Relaxed structures from a DFT study of an interstitial N2 molecule in amorphous InGaZnO4 (cooled at 270 K/ps)

They can include metastable forms and reference structures, such as a clean host or a free molecule. Learned potentials proposed many of the starting structures, and made any amorphous part.

A periodic cell (Ga24In24N2O96Zn24), relaxed in r2SCAN:
170
Lattice="12.8664 0 0 0 12.8664 0 0 0 12.8664" pbc="T T T"
In 1.049 0.546 0.046
Zn 2.414 5.586 0.072
O 0.592 6.244 0.099
O 4.087 6.424 0.127
O 11.246 11.693 0.179
O 6.77 6.809 0.402
O 9.771 6.671 0.647
Zn 9.683 10.62 0.711
O 11.651 4.266 0.91
Zn 9.104 3.01 0.987
Ga 3.017 9.155 1.041
N 6.257 10.007 0.952
Zn 10.812 0.499 1.12
O 5.115 1.16 1.088
Zn 8.183 7.973 1.145
O 3.707 10.905 1.11
O 8.265 11.799 1.252
In 3.573 2.684 1.402
Ga 0.266 3.266 1.436
In 0.038 10.217 1.434
O 12.56 1.434 1.524
O 5.293 3.998 1.452
O 2.019 4.15 1.459
O 7.903 1.646 1.677
O 2.397 0.928 1.791
Ga 10.621 5.548 1.827
Zn 5.094 6.324 1.859
O 1.5 8.792 2.018
Zn 4.078 12.651 1.973
Zn 6.238 2.339 2.225
O 4.212 8.326 2.204
O 10.934 9.908 2.2
O 9.219 4.426 2.353
Zn 8.28 12.861 2.814
O 10.299 0.254 3
O 8.263 8.448 3.02
In 4.773 10.14 3.11
O 0.381 11.664 3.084
O 11.11 6.68 3.191
In 0.837 0.932 3.302
Ga 2.204 4.604 3.308
O 3.711 5.814 3.256
O 0.56 3.315 3.427
O 6.571 6.222 3.353
Zn 11.325 11.545 3.41
Ga 7.834 4.82 3.481
O 5.343 12.069 3.456
O 1.193 6.115 3.637
O 3.48 3.171 3.708
In 2.581 7.748 3.677
In 10.227 8.621 3.663
O 6.637 3.391 3.766
Zn 4.983 4.578 4.081
Ga 6.973 7.863 4.224
Ga 12.486 6.608 4.424
O 3.041 10.038 4.366
O 8.033 0.56 4.628
O 5.683 9.088 4.638
Zn 1.613 11.239 4.618
O 10.644 10.519 4.845
O 2.192 0.422 4.879
In 10.138 1.2 4.899
O 12.293 1.218 4.903
O 0.07 8.347 4.918
Zn 3.577 1.803 5.131
Ga 12.479 3.278 5.104
Zn 7.127 2.268 5.247
O 10.578 3.205 5.163
O 8.364 5.009 5.199
In 6.18 12.184 5.416
O 12.328 5.177 5.631
O 5.481 1.274 5.713
O 3.017 7.666 5.729
O 10.481 8.056 5.671
O 5.561 4.843 5.932
O 7.559 7.545 5.966
O 7.624 10.838 6.02
Ga 11.688 9.569 6.113
In 4.082 9.414 6.204
O 0.416 11.424 6.23
Zn 9.417 11.358 6.17
O 0.961 2.786 6.372
Ga 9.474 4.083 6.445
In 0.782 0.658 6.537
Ga 7.076 5.804 6.476
Zn 1.317 7.903 6.48
O 9.874 0.339 6.842
O 8.251 2.701 6.786
Ga 9.408 7.365 6.95
O 4.771 11.408 6.905
O 3.616 2.579 6.979
Ga 4.572 4.267 7.34
O 0.071 9.164 7.436
Ga 12.262 5.407 7.471
O 8.724 5.661 7.473
O 10.703 10.639 7.492
In 7.239 9.553 7.553
O 5.39 8.778 7.744
In 5.297 1.426 7.83
O 10.801 4.059 7.847
Ga 8.651 1.295 7.927
Ga 1.983 3.275 7.866
O 0.724 6.686 7.857
O 2.738 9.902 7.884
Ga 1.054 10.754 7.893
O 2.988 4.857 7.958
O 10.987 6.743 8.046
O 7.112 0.343 8.141
O 6.058 6.009 8.215
O 8.861 8.511 8.24
Zn 11.168 12.439 8.194
O 2.014 12.486 8.178
O 12.346 1.161 8.264
Ga 3.744 11.576 8.537
O 5.63 3.361 8.589
O 0.393 4.204 8.602
Ga 11.915 2.894 8.816
Ga 5.253 7.497 8.997
In 12.253 8.083 9.091
Zn 9.716 10.202 9.193
O 4.692 0.184 9.331
Ga 6.58 4.698 9.421
In 1.986 5.983 9.361
O 2.146 2.314 9.5
In 9.74 5.687 9.459
O 7.711 10.412 9.529
O 9.377 1.621 9.566
O 3.551 7.323 9.568
O 8.283 4.263 9.722
O 0.751 10.416 9.732
Zn 6.755 12.087 9.729
Zn 1.493 0.479 9.843
In 2.558 9.121 9.989
O 10.657 11.918 10.016
O 10.992 9.195 10.293
O 3.731 10.772 10.288
O 0.979 7.653 10.374
O 11.52 3.072 10.607
O 5.995 8.022 10.612
O 11.377 6.138 10.78
O 8.758 7.017 10.82
Zn 7.795 8.823 10.794
In 10.902 0.987 10.902
Zn 8.43 2.735 10.866
O 5.73 5.204 10.976
O 12.863 0.272 11.08
O 1.843 4.841 11.087
Ga 2.283 3.049 11.17
In 12.218 10.949 11.232
In 4.77 0.863 11.412
O 6.641 2.008 11.467
O 2.749 0.339 11.585
O 6.293 12.27 11.587
In 12.504 4.652 11.723
Ga 5.482 6.834 11.901
In 10.519 7.867 11.892
O 3.905 2.836 12.039
Zn 2.947 11.255 12.029
Ga 0.847 7.873 12.241
O 2.486 8.811 12.2
Zn 8.306 5.85 12.319
O 0.904 2.742 12.433
In 5.954 3.736 12.405
O 8.137 3.98 12.486
O 9.674 1.403 12.578
O 12.29 8.977 12.59
O 8.895 9.15 12.56
N 6.255 9.908 12.729
In 7.588 0.428 12.826
O 1.088 11.277 12.798

A periodic cell (Ga24In24N2O96Zn24), relaxed in HSE06:
170
Lattice="12.8664 0 0 0 12.8664 0 0 0 12.8664" pbc="T T T"
In 1.063 0.55 0.045
Zn 2.42 5.581 0.059
O 0.607 6.25 0.072
O 4.093 6.428 0.12
O 11.262 11.67 0.185
O 6.78 6.807 0.395
O 9.785 6.662 0.637
Zn 9.692 10.608 0.715
O 11.676 4.279 0.91
Zn 9.087 3.012 0.981
Ga 2.995 9.165 1.048
N 6.245 10.016 0.961
Zn 10.829 0.481 1.115
O 5.096 1.17 1.107
Zn 8.199 7.958 1.147
O 3.704 10.899 1.117
O 8.289 11.812 1.237
In 3.571 2.679 1.389
Ga 0.278 3.264 1.432
O 5.29 3.986 1.432
In 0.032 10.222 1.425
O 12.573 1.434 1.515
O 2.032 4.144 1.456
O 7.895 1.642 1.659
O 2.39 0.938 1.791
Ga 10.624 5.542 1.822
Zn 5.093 6.309 1.853
O 1.49 8.813 2.037
Zn 4.074 12.647 1.973
Zn 6.237 2.343 2.222
O 4.184 8.334 2.211
O 10.949 9.895 2.213
O 9.221 4.427 2.352
Zn 8.306 0.007 2.803
O 10.319 0.252 3.008
O 8.282 8.427 3.027
In 4.746 10.13 3.131
O 0.384 11.671 3.081
O 11.114 6.67 3.187
In 0.833 0.931 3.297
Ga 2.217 4.597 3.3
O 3.719 5.81 3.253
O 6.583 6.214 3.35
O 0.566 3.315 3.421
Zn 11.335 11.531 3.422
Ga 7.841 4.813 3.489
O 5.327 12.048 3.472
O 1.21 6.11 3.638
O 3.485 3.176 3.711
In 2.593 7.732 3.669
In 10.24 8.608 3.664
O 6.645 3.387 3.768
Zn 4.988 4.575 4.088
Ga 6.977 7.856 4.22
Ga 12.495 6.585 4.409
O 3.042 10.053 4.393
O 8.051 0.558 4.622
O 5.682 9.075 4.627
Zn 1.611 11.256 4.625
O 10.638 10.51 4.849
O 2.182 0.439 4.874
In 10.149 1.203 4.897
O 12.3 1.226 4.897
O 0.022 8.318 4.937
Zn 3.569 1.814 5.145
Ga 12.49 3.271 5.101
Zn 7.132 2.246 5.244
O 10.588 3.196 5.173
O 8.367 4.996 5.206
In 6.148 12.172 5.418
O 12.338 5.168 5.627
O 5.486 1.257 5.738
O 2.997 7.684 5.714
O 10.431 8.066 5.676
O 5.555 4.844 5.942
O 7.549 7.522 5.958
Ga 11.637 9.542 6.132
O 7.596 10.864 6.059
In 4.078 9.405 6.211
Zn 9.401 11.364 6.153
O 0.424 11.453 6.249
O 0.972 2.778 6.372
Ga 9.477 4.076 6.448
In 0.78 0.664 6.535
Ga 7.074 5.792 6.474
Zn 1.294 7.91 6.469
O 9.867 0.343 6.832
O 8.257 2.697 6.786
O 4.763 11.392 6.913
O 3.629 2.586 6.991
Ga 9.372 7.365 6.952
Ga 4.575 4.269 7.351
O 0.047 9.18 7.436
Ga 12.257 5.413 7.464
O 8.717 5.657 7.475
O 10.672 10.64 7.489
In 7.226 9.576 7.577
O 5.397 8.769 7.735
In 5.308 1.435 7.845
O 10.803 4.068 7.845
Ga 8.66 1.3 7.927
Ga 1.986 3.277 7.867
O 0.715 6.692 7.858
O 2.726 9.898 7.881
Ga 1.052 10.758 7.893
O 2.992 4.854 7.973
O 10.98 6.748 8.046
O 7.118 0.374 8.184
O 6.047 6.005 8.219
O 8.83 8.511 8.238
Zn 11.155 12.445 8.188
O 2.016 12.486 8.187
O 12.338 1.17 8.25
Ga 3.734 11.581 8.536
O 5.642 3.366 8.588
O 0.393 4.208 8.579
Ga 11.922 2.902 8.809
Ga 5.243 7.496 8.992
In 12.249 8.085 9.081
Zn 9.723 10.201 9.196
O 4.685 0.192 9.328
In 1.983 5.994 9.35
Ga 6.583 4.705 9.423
O 2.134 2.321 9.501
In 9.742 5.698 9.454
O 3.536 7.34 9.549
O 7.716 10.414 9.539
O 9.398 1.633 9.56
O 8.286 4.286 9.733
O 0.747 10.425 9.732
Zn 6.769 12.092 9.746
Zn 1.5 0.484 9.85
In 2.547 9.129 9.982
O 10.676 11.93 10.021
O 10.997 9.187 10.288
O 3.719 10.768 10.277
O 0.974 7.664 10.357
O 11.551 3.071 10.602
O 5.989 8.007 10.608
O 11.367 6.127 10.787
O 8.77 7.015 10.817
Zn 7.794 8.806 10.789
In 10.915 1 10.894
Zn 8.427 2.739 10.852
O 5.741 5.196 10.985
O -0.001 0.281 11.094
O 1.838 4.845 11.066
Ga 2.284 3.057 11.164
In 12.224 10.96 11.232
In 4.773 0.867 11.404
O 6.644 2.006 11.473
O 2.764 0.335 11.597
O 6.294 12.293 11.598
In 12.507 4.659 11.723
Ga 5.492 6.825 11.903
In 10.52 7.865 11.884
O 3.907 2.831 12.026
Zn 2.944 11.252 12.027
Ga 0.839 7.88 12.221
O 2.473 8.818 12.203
Zn 8.314 5.847 12.316
O 0.921 2.748 12.435
In 5.956 3.726 12.398
O 8.131 3.978 12.481
O 9.687 1.387 12.571
O 12.285 8.975 12.585
O 8.907 9.137 12.563
N 6.264 9.907 12.745
In 7.607 0.426 12.819
O 1.085 11.285 12.803
